Relaxed structures from a DFT study of one Pb atom on free-standing graphene with a single C vacancy whose 3 rim atoms are replaced by N

They can include metastable forms and reference structures, such as a clean host or a free molecule. Learned potentials proposed many of the starting structures, and made any amorphous part.

A slab (C68N3Pb), relaxed in r2SCAN+rVV10:
72
Lattice="14.7285 0 0 -7.3642 12.7552 0 0 0 14" pbc="T T F"
C -1.229 7.794 5.931
C 1.228 7.794 5.929
C -0.001 8.504 5.92
C 2.454 8.501 5.949
C 0 9.922 5.926
C -1.227 10.631 5.947
C 1.224 10.631 5.948
C 4.913 0.002 6.038
C 7.363 0.003 5.986
C 9.812 0.003 6.044
C 7.363 1.419 6.023
C 6.13 2.127 6.047
C 4.907 4.248 6.047
C 2.458 4.256 6.047
C -2.458 5.67 5.992
C -0.001 5.675 5.981
C 2.455 5.671 5.984
C 4.91 5.668 6.02
C 9.816 5.669 6.029
C -1.231 6.379 5.96
C 1.229 6.379 5.955
C 3.683 6.377 5.986
C 6.139 6.381 6.045
C 8.587 6.383 6.05
C 11.042 6.377 5.996
C -3.683 7.793 5.984
C 3.68 7.792 5.978
C -2.456 8.501 5.952
C 4.907 8.498 6.038
C 9.819 8.498 6.04
C -2.449 9.917 5.968
C 2.449 9.918 5.969
C -3.671 10.623 6.046
C 3.667 10.621 6.049
C -1.227 12.048 5.977
C 1.224 12.048 5.98
C 4.9 1.418 6.082
C 9.826 1.417 6.089
C 8.595 2.127 6.052
C 3.677 3.536 6.085
C 6.135 3.543 6.053
C 8.591 3.543 6.059
C 11.049 3.536 6.095
C -1.231 3.561 6.112
C 1.23 3.564 6.105
C 9.819 4.248 6.056
C -0.001 4.268 6.064
C 7.362 4.252 6.051
C 12.267 4.256 6.055
C 7.362 5.67 6.054
C 6.14 7.802 6.079
C 8.586 7.802 6.083
C -4.895 9.909 6.091
C 4.893 9.908 6.092
C -3.666 12.04 6.091
C 3.665 12.041 6.098
C 3.659 2.115 6.156
C 11.067 2.114 6.165
C 7.362 8.528 6.151
C 2.422 1.403 6.29
C 12.303 1.4 6.299
C -1.201 2.164 6.298
C 1.201 2.162 6.29
C 7.36 9.955 6.282
C -6.093 10.636 6.28
C 6.092 10.633 6.277
C -4.894 12.713 6.283
C 4.889 12.713 6.288
N 0.001 1.554 6.48
N -6.018 11.977 6.463
N 6.019 11.977 6.468
Pb 7.359 12.75 8.08

A slab (C68N3Pb, net moment 1 μB), relaxed in r2SCAN+rVV10:
72
Lattice="14.7285 0 0 -7.3642 12.7552 0 0 0 14" pbc="T T F"
N 8.3 10.864 5.127
C -5.792 10.482 6.019
C -4.839 9.913 6.914
C -4.907 8.527 7.235
C -3.674 10.657 7.21
C 4.907 0.034 7.321
C -3.697 12.095 7.304
C 7.366 0.025 7.391
C 4.912 1.449 7.354
C 7.378 1.444 7.406
C 3.681 2.153 7.375
C 6.148 2.155 7.381
C 3.689 3.569 7.372
C 6.148 3.569 7.389
C 2.46 4.277 7.399
C 4.916 4.276 7.365
C 7.378 4.277 7.424
C 2.45 5.686 7.377
C 4.91 5.692 7.361
C 7.369 5.697 7.422
C 9.824 5.689 7.448
C 1.219 6.396 7.403
C 3.675 6.39 7.355
C 6.138 6.405 7.391
C 8.593 6.415 7.417
C -3.684 7.818 7.391
C -1.236 7.815 7.419
C 1.212 7.812 7.385
C 3.662 7.801 7.363
C 6.127 7.82 7.437
C 8.583 7.838 7.382
C -2.46 8.526 7.384
C -0.012 8.524 7.403
C 2.436 8.516 7.366
C 4.882 8.501 7.409
C -2.462 9.946 7.365
C -0.017 9.944 7.401
C 2.422 9.93 7.385
C 1.208 10.65 7.398
C 3.642 10.632 7.433
C -1.236 10.659 7.393
C -1.228 12.076 7.353
C 1.224 12.067 7.418
C 2.453 0.029 7.487
C 9.823 0.015 7.475
C 2.456 1.428 7.478
C 9.847 1.429 7.512
C 8.614 2.145 7.46
C 1.231 3.581 7.486
C 8.606 3.563 7.461
C 0.005 4.281 7.519
C 9.837 4.266 7.489
C -2.454 5.685 7.504
C -0.004 5.696 7.462
C -3.681 6.397 7.468
C -1.232 6.399 7.466
C 7.347 8.566 7.539
C 4.842 9.905 7.456
C 3.672 12.046 7.503
C 11.1 2.115 7.587
C 1.205 2.173 7.581
C 11.069 3.546 7.553
C -1.208 3.559 7.587
C -2.443 4.263 7.553
C 6.035 10.609 7.644
C 4.931 12.705 7.649
C 12.339 1.395 7.674
N 0.055 1.504 7.749
C -1.147 2.136 7.691
C 7.271 9.95 7.809
N 6.044 11.957 7.767
Pb -6.605 12.048 8.873

A slab (C68N3Pb, net moment 1 μB), relaxed in r2SCAN+rVV10:
72
Lattice="14.7285 0 0 -7.3642 12.7552 0 0 0 14" pbc="T T F"
N -5.623 10.305 5.22
C -5.287 10.119 6.319
Pb -6.906 12.22 6.976
C -4.735 9.839 7.579
C 2.436 0.055 8.026
C -4.889 8.494 8.047
C -3.653 10.653 8.034
C 8.573 7.847 8.149
C -3.706 12.097 8.085
C 7.326 8.608 8.238
C 7.258 10.019 8.174
C 4.882 0.037 8.348
C 2.435 1.441 8.269
N 0.017 1.534 8.308
C 8.574 6.432 8.346
C 4.886 1.454 8.43
C 1.18 2.191 8.378
C 3.656 2.163 8.423
C 7.349 5.715 8.449
C 9.802 5.7 8.434
C -3.694 7.814 8.382
C -2.48 9.955 8.414
C 12.308 1.414 8.518
C -1.18 2.156 8.452
C 6.12 2.164 8.515
C 1.212 3.595 8.549
C 3.667 3.58 8.54
C 6.124 3.581 8.528
C 8.58 3.576 8.512
C 11.042 3.561 8.54
C 7.354 4.294 8.503
C 9.811 4.279 8.5
C 6.121 6.429 8.506
C 11.028 6.4 8.497
C 6.119 7.85 8.485
C -2.475 8.533 8.476
C 6.024 10.639 8.494
N 6.008 11.994 8.484
C -1.259 12.085 8.508
C 7.333 0.036 8.598
C 9.816 1.442 8.603
C 7.348 1.454 8.558
C 11.07 2.131 8.558
C 8.586 2.158 8.565
C -1.233 3.575 8.555
C -2.468 4.275 8.573
C -0.016 4.293 8.6
C 2.441 4.291 8.598
C 4.894 4.29 8.557
C -2.475 5.694 8.591
C 4.894 5.711 8.59
C -1.254 6.409 8.647
C -1.259 7.828 8.634
C 4.873 8.521 8.644
C -1.263 10.668 8.57
C 4.894 12.723 8.582
C 9.788 0.028 8.679
C -0.025 5.707 8.674
C 2.433 5.7 8.681
C 1.201 6.409 8.718
C 3.66 6.407 8.672
C 3.65 7.816 8.72
C -0.035 8.536 8.716
C 4.831 9.925 8.676
C -0.044 9.956 8.701
C 1.181 10.662 8.743
C 1.191 12.079 8.69
C 3.636 12.06 8.701
C 1.192 7.824 8.758
C 2.419 8.528 8.775
C 2.399 9.943 8.78
C 3.622 10.647 8.75

A slab (C68N3Pb, net moment 1 μB), relaxed in r2SCAN+rVV10:
72
Lattice="14.7285 0 0 -7.3642 12.7552 0 0 0 14" pbc="T T F"
N 8.477 10.723 5.709
Pb 0.507 0.185 6.122
C 8.562 10.302 6.917
C -4.89 9.871 7.497
C 7.311 9.868 7.542
N 6.089 11.98 7.468
C 2.427 0.121 7.55
C 6.103 10.628 7.617
C -3.721 10.657 7.594
C -3.738 12.12 7.623
C 4.961 12.716 7.73
C 9.821 8.498 7.804
C -2.489 9.959 7.833
C 4.877 0.034 7.87
C 12.352 1.403 7.87
C 2.455 1.468 7.948
C 8.585 7.786 7.89
C 7.344 8.494 7.867
C 4.899 9.922 7.912
C 3.68 10.639 7.942
C -1.251 10.664 7.916
C -1.247 12.081 7.918
C 3.701 12.055 7.879
C 7.358 0.023 7.983
C 9.838 0.016 7.952
C 4.901 1.446 8.031
C 7.374 1.439 8.036
C 9.853 1.429 7.972
N 0.046 1.557 7.973
C 8.614 2.138 8.039
C 11.103 2.115 7.966
C -1.159 2.171 7.999
C 8.595 6.387 8.049
C -3.682 7.81 7.969
C -2.471 8.54 7.952
C 2.448 9.944 8.043
C -0.019 9.957 8.013
C 1.218 10.657 8.015
C 1.23 12.071 7.983
C 6.143 2.145 8.097
C 1.211 2.217 8.094
C 3.682 2.165 8.122
C 11.074 3.543 8.055
C -1.211 3.584 8.133
C 8.607 3.551 8.09
C -2.445 4.276 8.109
C 9.839 4.254 8.082
C -2.452 5.694 8.121
C 7.371 5.677 8.144
C 9.83 5.674 8.074
C -3.68 6.393 8.069
C -1.233 6.419 8.15
C -1.239 7.835 8.074
C 6.133 7.8 8.077
C -0.011 8.539 8.088
C 2.452 8.533 8.14
C 4.908 8.518 8.071
C 1.236 3.612 8.245
C 6.146 3.559 8.184
C 0.003 4.306 8.225
C 7.377 4.261 8.155
C -0.003 5.721 8.226
C 1.226 6.421 8.246
C 6.144 6.389 8.183
C 1.22 7.833 8.173
C 3.681 7.823 8.18
C 3.69 3.577 8.257
C 2.469 4.301 8.29
C 4.919 4.275 8.254
C 2.46 5.711 8.291
C 4.915 5.692 8.258
C 3.688 6.41 8.264

A slab (C68N3Pb, net moment 1 μB), relaxed in r2SCAN+rVV10:
72
Lattice="14.7285 0 0 -7.3642 12.7552 0 0 0 14" pbc="T T F"
N 2.317 0.043 5.696
Pb 7.456 12.221 6.102
C 2.726 0.19 6.901
N 0.035 1.491 7.445
C 2.475 1.49 7.524
C 8.47 10.59 7.528
C -3.628 12.055 7.484
C 1.213 2.156 7.592
C -5.002 9.932 7.599
C -3.726 10.65 7.575
C -1.168 2.099 7.703
C 4.915 0.001 7.802
C -1.226 3.522 7.842
C 9.772 8.514 7.843
C -2.506 9.93 7.816
C 4.913 1.427 7.89
C 12.325 1.355 7.854
C 3.681 2.148 7.857
C 11.052 3.506 7.949
C 1.221 3.552 7.885
C -0.009 4.249 7.907
C 12.269 4.226 7.915
C -2.475 5.654 7.943
C 11.023 6.37 7.948
C -3.722 7.794 7.885
C -2.497 8.506 7.889
C 7.319 9.893 7.932
C 11.084 2.08 7.956
C 9.819 4.225 8.022
C 9.804 5.648 8.011
C -0.024 5.662 8.011
C -1.257 6.371 7.979
C -1.269 7.792 7.988
C 8.562 7.786 8.012
C -1.268 10.625 7.952
N 6.037 11.934 7.954
C -1.242 12.038 7.976
C 4.904 12.672 7.992
C 7.365 1.404 8.087
C 9.833 1.392 8.061
C 6.13 2.117 8.055
C 8.6 2.106 8.089
C 3.675 3.544 8.068
C 6.133 3.533 8.148
C 8.593 3.525 8.088
C 2.442 4.246 8.054
C 1.2 6.364 8.125
C 8.578 6.362 8.081
C -0.038 8.495 8.081
C 7.33 8.483 8.111
C -0.042 9.91 8.081
C 6.049 10.596 8.085
C 1.206 12.031 8.144
C 3.656 12.012 8.146
C -0.014 12.745 8.085
C 2.438 12.734 8.127
C 4.902 4.239 8.183
C 7.362 4.235 8.156
C 2.429 5.655 8.172
C 7.356 5.652 8.18
C 1.19 7.782 8.172
C 2.408 9.897 8.249
C 1.187 10.613 8.171
C 3.637 10.6 8.244
C 4.892 5.652 8.262
C 3.657 6.355 8.268
C 6.121 6.357 8.257
C 3.648 7.768 8.305
C 6.111 7.77 8.26
C 2.415 8.482 8.261
C 4.874 8.466 8.302
C 4.854 9.878 8.255

A slab (C68N3, net moment 1 μB), relaxed in r2SCAN+rVV10:
71
Lattice="14.7285 0 0 -7.3642 12.7552 0 0 0 14" pbc="T T F"
C 12.323 1.388 6.83
N 0.009 1.499 6.823
C -1.162 2.137 6.849
N 6.07 11.997 6.824
C 4.931 12.692 6.849
C 7.364 1.416 6.941
C 9.834 1.41 6.892
C 1.168 2.142 6.932
C 8.601 2.121 6.913
C 11.088 2.101 6.867
C 8.595 3.54 6.918
C 11.06 3.532 6.892
C -1.221 3.558 6.909
C 9.827 4.245 6.913
C -2.452 4.254 6.914
C -0.001 4.268 6.945
C 7.364 4.251 6.944
C -2.456 5.671 6.947
C 9.819 5.669 6.941
C 3.667 10.621 6.945
C 6.093 10.672 6.933
C 1.224 12.046 6.946
C 3.671 12.032 6.909
C 2.453 12.75 6.914
C 7.362 0 6.954
C 2.408 1.393 7.007
C 4.894 1.412 6.986
C 3.642 2.104 6.993
C 6.127 2.122 6.962
C 3.669 3.535 6.983
C 6.133 3.541 6.959
C 1.222 3.562 6.964
C 4.901 4.246 6.976
C 2.452 4.257 6.988
C -0.001 5.682 6.97
C 2.454 5.672 6.995
C 4.908 5.669 6.982
C 7.364 5.672 6.959
C -3.684 6.378 6.954
C -1.229 6.382 6.969
C 1.226 6.382 6.992
C 3.681 6.378 6.994
C 6.137 6.387 6.976
C 8.59 6.387 6.962
C -3.683 7.795 6.976
C -1.229 7.796 6.987
C 1.224 7.796 6.996
C 3.678 7.793 6.995
C 6.137 7.809 6.983
C 8.588 7.809 6.987
C -4.909 8.506 6.987
C -2.455 8.503 6.99
C -0.003 8.504 6.993
C 2.45 8.502 6.992
C 4.903 8.502 6.988
C 7.363 8.548 6.994
C -4.898 9.92 7.012
C -2.448 9.916 7.002
C -0.003 9.921 6.987
C 2.442 9.914 6.97
C 4.89 9.915 6.964
C 7.361 9.972 7.007
C -3.674 10.624 7.016
C -1.227 10.629 6.99
C 1.222 10.628 6.969
C -3.677 12.036 7.011
C -1.229 12.046 6.976
C -2.457 12.752 6.986
C -6.103 10.678 7.065
C -4.935 12.701 7.065
N -6.072 12.009 7.177
